Relaxed surfaces of CaAgSb (Pnma)

Miller indices refer to the conventional cell with roughly a = 7.7 Å, b = 4.6 Å, c = 8.4 Å. A slab's termination, or an adsorbate's site, needn't be the most stable one. Unless it was free, the lattice is the bulk crystal's, which may come from another functional.

A (210) slab with O added as an adsorbate (12 Ag, 12 Ca, 1 O and 12 Sb atoms), relaxed in r2SCAN with the first 20 atoms held:
37
Lattice="8.4737 0 0 0 11.9812 0 0 0 22.4729" pbc="T T F"
Sb 3.192 2.893 6.122
Sb 1.045 8.884 6.122
Ca 1.651 5.736 6.488
Ca 2.586 11.726 6.488
Ag 0.687 2.499 7.257
Ag 3.55 8.489 7.257
Ag 4.669 4.804 7.46
Ag 8.041 10.795 7.46
Ca 5.816 1.777 7.609
Ca 6.894 7.767 7.609
Sb 7.425 4.6 7.655
Sb 5.285 10.591 7.655
Sb 0.99 0.439 9.225
Sb 3.247 6.43 9.225
Ca 2.63 3.237 9.433
Ca 1.607 9.227 9.433
Ag 0.5 5.674 9.853
Ag 3.737 11.665 9.853
Ag 7.974 2.8 10.12
Ag 4.737 8.79 10.12
Ca 5.848 5.212 10.551
Sb 7.458 8.084 10.742
Sb 5.175 1.945 10.811
Ca 7.042 11.399 10.902
Ca 1.69 0.792 12.275
Sb 1.059 3.928 12.298
Sb 3.033 9.819 12.322
Ca 2.658 6.638 12.36
Ag 3.81 3.633 12.514
O 8.036 0.576 12.642
Ag 7.793 6.023 12.716
Ag 0.326 9.408 12.806
Ag 4.857 11.733 13
Ca 6.962 2.494 13.354
Ca 5.731 8.53 13.38
Sb 5.306 5.489 13.851
Sb 7.317 11.399 14.226

A (210) slab with O added as an adsorbate (12 Ag, 12 Ca, 1 O and 12 Sb atoms), relaxed in r2SCAN with the first 20 atoms held:
37
Lattice="8.4737 0 0 0 11.9812 0 0 0 22.4729" pbc="T T F"
Sb 3.192 2.893 6.122
Sb 1.045 8.884 6.122
Ca 1.651 5.736 6.488
Ca 2.586 11.726 6.488
Ag 0.687 2.499 7.257
Ag 3.55 8.489 7.257
Ag 4.669 4.804 7.46
Ag 8.041 10.795 7.46
Ca 5.816 1.777 7.609
Ca 6.894 7.767 7.609
Sb 7.425 4.6 7.655
Sb 5.285 10.591 7.655
Sb 0.99 0.439 9.225
Sb 3.247 6.43 9.225
Ca 2.63 3.237 9.433
Ca 1.607 9.227 9.433
Ag 0.5 5.674 9.853
Ag 3.737 11.665 9.853
Ag 7.974 2.8 10.12
Ag 4.737 8.79 10.12
Ca 5.86 5.203 10.484
Ca 6.857 11.223 10.543
Sb 5.232 2.046 10.734
Sb 7.453 8.009 10.792
Sb 3.15 9.987 12.222
Ca 1.578 0.739 12.347
Sb 1.105 3.915 12.3
Ag 3.877 3.721 12.527
Ca 2.75 6.794 12.501
Ag 0.405 9.68 12.506
Ag 7.738 5.93 12.723
Ag 4.952 0.015 12.759
Ca 6.911 2.629 13.394
Ca 5.758 8.76 13.52
O 4.401 7.089 13.849
Sb 7.449 11.585 13.881
Sb 5.432 5.362 14.089

A (210) slab with O added as an adsorbate (12 Ag, 12 Ca, 1 O and 12 Sb atoms), relaxed in r2SCAN with the first 20 atoms held:
37
Lattice="8.4737 0 0 0 11.9812 0 0 0 22.4729" pbc="T T F"
Sb 3.192 2.893 6.122
Sb 1.045 8.884 6.122
Ca 1.651 5.736 6.488
Ca 2.586 11.726 6.488
Ag 0.687 2.499 7.257
Ag 3.55 8.489 7.257
Ag 4.669 4.804 7.46
Ag 8.041 10.795 7.46
Ca 5.816 1.777 7.609
Ca 6.894 7.767 7.609
Sb 7.425 4.6 7.655
Sb 5.285 10.591 7.655
Sb 0.99 0.439 9.225
Sb 3.247 6.43 9.225
Ca 2.63 3.237 9.433
Ca 1.607 9.227 9.433
Ag 0.5 5.674 9.853
Ag 3.737 11.665 9.853
Ag 7.974 2.8 10.12
Ag 4.737 8.79 10.12
Ca 5.844 5.287 10.556
Sb 5.292 2.104 10.739
Ca 6.824 11.202 10.691
Sb 7.518 8.043 10.769
Ca 1.511 0.747 12.276
Sb 1.058 3.896 12.319
Sb 3.186 9.878 12.29
Ca 2.671 6.702 12.364
Ag 4.414 0.334 12.603
Ag 3.809 3.586 12.588
Ag 0.543 9.53 12.644
Ag 7.791 5.999 12.738
O 6.181 10.856 12.734
Ca 6.84 2.838 13.54
Ca 5.907 8.807 13.46
Sb 5.27 5.589 13.843
Sb 7.627 11.482 14.067

A (210) slab with O added as an adsorbate (12 Ag, 12 Ca, 1 O and 12 Sb atoms), relaxed in r2SCAN with the first 20 atoms held:
37
Lattice="8.4737 0 0 0 11.9812 0 0 0 22.4729" pbc="T T F"
Sb 3.192 2.893 6.122
Sb 1.045 8.884 6.122
Ca 1.651 5.736 6.488
Ca 2.586 11.726 6.488
Ag 0.687 2.499 7.257
Ag 3.55 8.489 7.257
Ag 4.669 4.804 7.46
Ag 8.041 10.795 7.46
Ca 5.816 1.777 7.609
Ca 6.894 7.767 7.609
Sb 7.425 4.6 7.655
Sb 5.285 10.591 7.655
Sb 0.99 0.439 9.225
Sb 3.247 6.43 9.225
Ca 2.63 3.237 9.433
Ca 1.607 9.227 9.433
Ag 0.5 5.674 9.853
Ag 3.737 11.665 9.853
Ag 7.974 2.8 10.12
Ag 4.737 8.79 10.12
Ca 5.828 5.164 10.594
Sb 5.229 2.049 10.683
Sb 7.504 8.03 10.795
Ca 6.847 11.328 10.758
Sb 3.238 9.831 12.235
Sb 0.891 3.867 12.285
Ca 2.561 6.691 12.35
Ag 3.65 3.657 12.514
Ag 0.499 9.719 12.508
Ag 7.707 5.959 12.768
Ca 2.088 0.901 13.143
Ag 4.966 11.622 13.279
Ca 5.947 8.648 13.552
Sb 5.171 5.588 13.832
O 3.963 1.592 13.879
Ca 5.944 2.384 13.944
Sb 7.573 11.467 14.041

A (210) slab with S added as an adsorbate (12 Ag, 12 Ca, 1 S and 12 Sb atoms), relaxed in r2SCAN with the first 20 atoms held:
37
Lattice="8.4737 0 0 0 11.9812 0 0 0 22.4729" pbc="T T F"
Sb 3.192 2.893 6.122
Sb 1.045 8.884 6.122
Ca 1.651 5.736 6.488
Ca 2.586 11.726 6.488
Ag 0.687 2.499 7.257
Ag 3.55 8.489 7.257
Ag 4.669 4.804 7.46
Ag 8.041 10.795 7.46
Ca 5.816 1.777 7.609
Ca 6.894 7.767 7.609
Sb 7.425 4.6 7.655
Sb 5.285 10.591 7.655
Sb 0.99 0.439 9.225
Sb 3.247 6.43 9.225
Ca 2.63 3.237 9.433
Ca 1.607 9.227 9.433
Ag 0.5 5.674 9.853
Ag 3.737 11.665 9.853
Ag 7.974 2.8 10.12
Ag 4.737 8.79 10.12
Ca 5.846 5.234 10.537
Ca 6.854 11.215 10.487
Sb 5.252 2.04 10.775
Sb 7.473 8.037 10.758
Sb 1.044 3.969 12.224
Ca 2.628 6.726 12.344
Sb 3.204 9.908 12.308
Ca 1.561 0.774 12.498
Ag 3.786 3.674 12.497
Ag 0.443 9.704 12.457
Ag 4.969 0.034 12.733
Ag 7.726 5.987 12.763
Ca 5.804 8.568 13.485
Ca 6.876 2.807 13.569
Sb 5.218 5.565 13.881
Sb 7.286 11.227 14.015
S 0.146 1.136 14.788

A (210) slab with S added as an adsorbate (12 Ag, 12 Ca, 1 S and 12 Sb atoms), relaxed in r2SCAN with the first 20 atoms held:
37
Lattice="8.4737 0 0 0 11.9812 0 0 0 22.4729" pbc="T T F"
Sb 3.192 2.893 6.122
Sb 1.045 8.884 6.122
Ca 1.651 5.736 6.488
Ca 2.586 11.726 6.488
Ag 0.687 2.499 7.257
Ag 3.55 8.489 7.257
Ag 4.669 4.804 7.46
Ag 8.041 10.795 7.46
Ca 5.816 1.777 7.609
Ca 6.894 7.767 7.609
Sb 7.425 4.6 7.655
Sb 5.285 10.591 7.655
Sb 0.99 0.439 9.225
Sb 3.247 6.43 9.225
Ca 2.63 3.237 9.433
Ca 1.607 9.227 9.433
Ag 0.5 5.674 9.853
Ag 3.737 11.665 9.853
Ag 7.974 2.8 10.12
Ag 4.737 8.79 10.12
Ca 5.834 5.191 10.492
Ca 6.866 11.241 10.535
Sb 5.241 2.069 10.722
Sb 7.46 8.016 10.785
Sb 1.032 3.885 12.301
Ca 2.533 6.728 12.287
Sb 3.203 9.88 12.312
Ca 1.588 0.724 12.39
Ag 0.447 9.679 12.49
Ag 4.929 0.035 12.703
Ag 3.708 3.349 12.665
Ag 7.788 5.959 12.73
Ca 6.817 2.699 13.566
Ca 5.907 8.888 13.564
Sb 5.248 5.776 13.677
Sb 7.451 11.579 13.844
S 4.767 3.728 14.972

A (210) slab with S added as an adsorbate (12 Ag, 12 Ca, 1 S and 12 Sb atoms), relaxed in r2SCAN with the first 20 atoms held:
37
Lattice="8.4737 0 0 0 11.9812 0 0 0 22.4729" pbc="T T F"
Sb 3.192 2.893 6.122
Sb 1.045 8.884 6.122
Ca 1.651 5.736 6.488
Ca 2.586 11.726 6.488
Ag 0.687 2.499 7.257
Ag 3.55 8.489 7.257
Ag 4.669 4.804 7.46
Ag 8.041 10.795 7.46
Ca 5.816 1.777 7.609
Ca 6.894 7.767 7.609
Sb 7.425 4.6 7.655
Sb 5.285 10.591 7.655
Sb 0.99 0.439 9.225
Sb 3.247 6.43 9.225
Ca 2.63 3.237 9.433
Ca 1.607 9.227 9.433
Ag 0.5 5.674 9.853
Ag 3.737 11.665 9.853
Ag 7.974 2.8 10.12
Ag 4.737 8.79 10.12
Ca 5.817 5.164 10.569
Sb 5.22 2.05 10.696
Ca 6.817 11.311 10.748
Sb 7.492 8.027 10.783
Sb 3.297 9.851 12.244
Sb 0.93 3.879 12.281
Ca 2.609 6.686 12.347
Ag 0.552 9.664 12.463
Ag 3.688 3.585 12.659
Ag 7.753 5.977 12.714
Ca 1.908 0.811 12.853
Ag 4.947 11.677 13.428
Ca 5.98 8.673 13.579
Ca 6.419 2.539 13.727
Sb 5.234 5.63 13.781
Sb 7.614 11.454 13.946
S 3.913 1.714 14.438

A (210) slab (12 Ag, 12 Ca and 12 Sb atoms), relaxed in r2SCAN with the first 20 atoms held:
36
Lattice="8.4737 0 0 0 11.9812 0 0 0 22.4729" pbc="T T F"
Sb 3.192 2.893 6.122
Sb 1.045 8.884 6.122
Ca 1.651 5.736 6.488
Ca 2.586 11.726 6.488
Ag 0.687 2.499 7.257
Ag 3.55 8.489 7.257
Ag 4.669 4.804 7.46
Ag 8.041 10.795 7.46
Ca 5.816 1.777 7.609
Ca 6.894 7.767 7.609
Sb 7.425 4.6 7.655
Sb 5.285 10.591 7.655
Sb 0.99 0.439 9.225
Sb 3.247 6.43 9.225
Ca 2.63 3.237 9.433
Ca 1.607 9.227 9.433
Ag 0.5 5.674 9.853
Ag 3.737 11.665 9.853
Ag 7.974 2.8 10.12
Ag 4.737 8.79 10.12
Ca 5.841 5.239 10.53
Ca 6.867 11.229 10.531
Sb 5.23 2.044 10.741
Sb 7.478 8.034 10.741
Sb 1.049 3.874 12.316
Sb 3.181 9.864 12.312
Ca 1.579 0.707 12.363
Ca 2.657 6.694 12.362
Ag 3.805 3.67 12.506
Ag 0.422 9.679 12.498
Ag 7.783 5.972 12.706
Ag 4.923 11.957 12.703
Ca 6.819 2.74 13.479
Ca 5.886 8.733 13.48
Sb 5.282 5.582 13.843
Sb 7.42 11.572 13.858

A (210) slab (16 Ag, 16 Ca and 16 Sb atoms), relaxed in r2SCAN:
48
Lattice="8.4737 0 0 0 11.9812 0 0 0 25.4241" pbc="T T F"
Sb 1.04 0.395 7.386
Sb 3.197 6.385 7.386
Ca 2.571 3.244 7.731
Ca 1.666 9.235 7.731
Ag 3.544 0.008 8.514
Ag 0.693 5.999 8.514
Ag 8.024 2.314 8.709
Ag 4.686 8.304 8.709
Sb 5.277 2.118 8.88
Ca 5.824 5.271 8.864
Sb 7.434 8.108 8.88
Ca 6.886 11.262 8.864
Sb 0.954 3.933 10.477
Sb 3.283 9.924 10.477
Ca 1.577 0.758 10.69
Ca 2.659 6.749 10.69
Ag 3.718 3.258 11.029
Ag 0.519 9.249 11.029
Ag 4.768 0.28 11.299
Ag 7.943 6.271 11.299
Ca 6.803 2.734 11.841
Ca 5.908 8.725 11.841
Sb 5.239 5.539 12.02
Sb 7.472 11.529 12.02
Sb 3.235 1.477 13.404
Sb 1.002 7.467 13.404
Ca 1.671 4.281 13.583
Ca 2.566 10.272 13.583
Ag 0.531 0.744 14.125
Ag 3.706 6.735 14.125
Ag 4.755 3.757 14.395
Ag 7.955 9.748 14.395
Ca 5.814 0.266 14.734
Ca 6.896 6.257 14.734
Sb 7.52 3.082 14.948
Sb 5.191 9.073 14.948
Sb 3.197 4.898 16.544
Sb 1.04 10.888 16.544
Ca 2.65 1.744 16.56
Ca 1.587 7.735 16.56
Ag 0.449 4.702 16.715
Ag 3.787 10.692 16.715
Ag 7.781 1.016 16.91
Ag 4.93 7.007 16.91
Ca 5.903 3.771 17.694
Ca 6.808 9.762 17.694
Sb 5.277 0.63 18.038
Sb 7.434 6.621 18.038

A (100) slab (8 Ag, 8 Ca and 8 Sb atoms), relaxed in r2SCAN:
24
Lattice="4.584 0 0 0 8.4737 0 0 0 30.0973" pbc="T T F"
Ca 1.146 5.856 7.83
Ag 1.146 0.559 8.981
Sb 3.438 7.456 9.013
Sb 1.146 3.287 9.287
Ag 3.438 4.769 10.146
Ca 3.438 1.698 10.953
Ca 1.146 6.78 11.432
Ag 1.146 3.706 12.236
Sb 1.146 0.976 13.114
Sb 3.438 5.246 13.114
Ag 3.438 7.96 14.04
Ca 3.438 2.605 14.835
Ca 1.146 5.868 15.262
Ag 1.146 0.514 16.058
Sb 1.146 3.228 16.983
Sb 3.438 7.498 16.983
Ag 3.438 4.768 17.861
Ca 3.438 1.694 18.665
Ca 1.146 6.776 19.144
Ag 1.146 3.705 19.951
Sb 3.438 5.187 20.811
Sb 1.146 1.018 21.085
Ag 3.438 7.915 21.117
Ca 3.438 2.618 22.267

A (101) slab (8 Ag, 8 Ca and 8 Sb atoms), relaxed in r2SCAN:
24
Lattice="4.584 0 0 0 11.4587 0 0 0 24.8234" pbc="T T F"
Sb 1.146 8.279 7.515
Ca 3.438 10.545 7.718
Ca 1.146 5.267 8.132
Sb 1.146 1.209 8.602
Ag 3.438 2.783 8.749
Ag 3.438 7.695 9.053
Ag 1.146 10.034 9.916
Sb 3.438 5.12 10.313
Ag 1.146 3.373 10.745
Ca 3.438 1.047 11.213
Ca 1.146 7.172 11.354
Sb 3.438 9.437 11.596
Sb 1.146 2.021 13.227
Ca 3.438 4.287 13.469
Ca 1.146 10.412 13.61
Ag 3.438 8.086 14.079
Sb 1.146 6.339 14.51
Ag 3.438 1.425 14.907
Ag 1.146 3.763 15.77
Ag 1.146 8.676 16.074
Sb 3.438 10.25 16.222
Ca 3.438 6.192 16.691
Ca 1.146 0.913 17.105
Sb 3.438 3.18 17.309

A (013) slab (20 Ag, 20 Ca and 20 Sb atoms), relaxed in r2SCAN:
60
Lattice="7.7135 0 0 0 16.153 0 0 0 25.462" pbc="T T F"
Sb 1.848 2.043 7.445
Sb 2.008 10.119 7.445
Ca 3.849 7.516 7.859
Ca 0.008 15.592 7.859
Sb 5.992 5.262 7.966
Sb 5.578 13.339 7.966
Ag 1.112 4.692 8.089
Ag 2.745 12.768 8.089
Ag 6.911 2.568 8.228
Ag 4.66 10.644 8.228
Ca 0.02 7.843 8.489
Ca 3.837 15.919 8.489
Ca 3.761 3.552 9.63
Ca 0.096 11.629 9.63
Ag 1.306 1.174 10.097
Ag 2.551 9.25 10.097
Sb 2.136 6.347 10.233
Sb 1.72 14.423 10.233
Sb 5.84 1.215 10.449
Ag 5.263 6.442 10.435
Sb 5.731 9.291 10.449
Ag 6.307 14.518 10.435
Ca 7.559 4.069 10.817
Ca 4.011 12.146 10.817
Sb 1.984 2.417 12.474
Ca 0.161 7.725 12.452
Sb 1.873 10.494 12.474
Ca 3.695 15.801 12.452
Ag 2.847 5.092 12.709
Ag 1.01 13.169 12.709
Ag 4.867 2.713 12.753
Ag 6.704 10.789 12.753
Ca 7.552 0.081 13.01
Sb 5.73 5.388 12.988
Ca 4.018 8.157 13.01
Sb 5.84 13.465 12.988
Ca 0.155 3.736 14.645
Ca 3.702 11.812 14.645
Ag 2.45 1.364 15.027
Sb 1.874 6.591 15.013
Ag 1.406 9.44 15.027
Sb 1.983 14.667 15.013
Sb 5.577 1.458 15.229
Sb 5.993 9.535 15.229
Ag 6.407 6.631 15.366
Ag 5.163 14.708 15.366
Ca 3.953 4.253 15.832
Ca 7.618 12.33 15.832
Ca 3.877 8.039 16.973
Ca 7.693 16.116 16.973
Ag 0.803 5.237 17.234
Ag 3.054 13.314 17.234
Ag 6.602 3.113 17.373
Ag 4.969 11.19 17.373
Sb 1.721 2.543 17.496
Sb 2.136 10.62 17.496
Ca 3.865 0.29 17.603
Ca 7.705 8.366 17.603
Sb 5.865 5.763 18.017
Sb 5.705 13.839 18.017
